Relaxed crystal structures

BN (P63/mmc), relaxed in optB86b-vdW:
{"group": "P6_3/mmc", "cell": {"a": 2.513, "c": 6.515}, "sites": [["B", "2c", "1/3", "2/3", 0.25], ["N", "2d", "1/3", "2/3", 0.75]]}

BN (P-6m2), relaxed in optB86b-vdW:
{"group": "P-6m2", "cell": {"a": 2.512, "c": 6.49}, "sites": [["B", "1a", 0, 0, 0], ["N", "1c", "1/3", "2/3", 0], ["N", "1b", 0, 0, 0.5], ["B", "1f", "2/3", "1/3", 0.5]]}

BN (P-6m2), relaxed in optB86b-vdW:
{"group": "P-6m2", "cell": {"a": 2.511, "c": 3.522}, "sites": [["B", "1a", 0, 0, 0], ["N", "1c", "1/3", "2/3", 0]]}

BN (R-3m), relaxed in optB86b-vdW:
{"group": "R-3m", "cell": {"a": 2.512, "c": 19.649}, "sites": [["B", "6c", 0, 0, 0.0836], ["N", "6c", 0, 0, 0.2498]]}

BN (P63mc), relaxed in optB86b-vdW:
{"group": "P6_3mc", "cell": {"a": 2.512, "c": 13.057}, "sites": [["B", "2b", "1/3", "2/3", 0], ["N", "2b", "1/3", "2/3", 0.4999], ["B", "2b", "1/3", "2/3", 0.2514], ["N", "2a", 0, 0, 0.2512]]}

BN (R3m), relaxed in optB86b-vdW:
{"group": "R3m", "cell": {"a": 2.512, "c": 29.356}, "sites": [["B", "3a", 0, 0, 0], ["B", "3a", 0, 0, 0.1118], ["B", "3a", 0, 0, 0.5562], ["N", "3a", 0, 0, 0.6666], ["N", "3a", 0, 0, 0.4451], ["N", "3a", 0, 0, 0.2228]]}

HgB4N4 (P-6m2), relaxed in optB86b-vdW:
{"group": "P-6m2", "cell": {"a": 5.02, "c": 6.659}, "sites": [["Hg", "1b", 0, 0, 0.5], ["B", "1e", "2/3", "1/3", 0], ["B", "3j", 0.1667, 0.8333, 0], ["N", "1c", "1/3", "2/3", 0], ["N", "3j", 0.8333, 0.1667, 0]]}
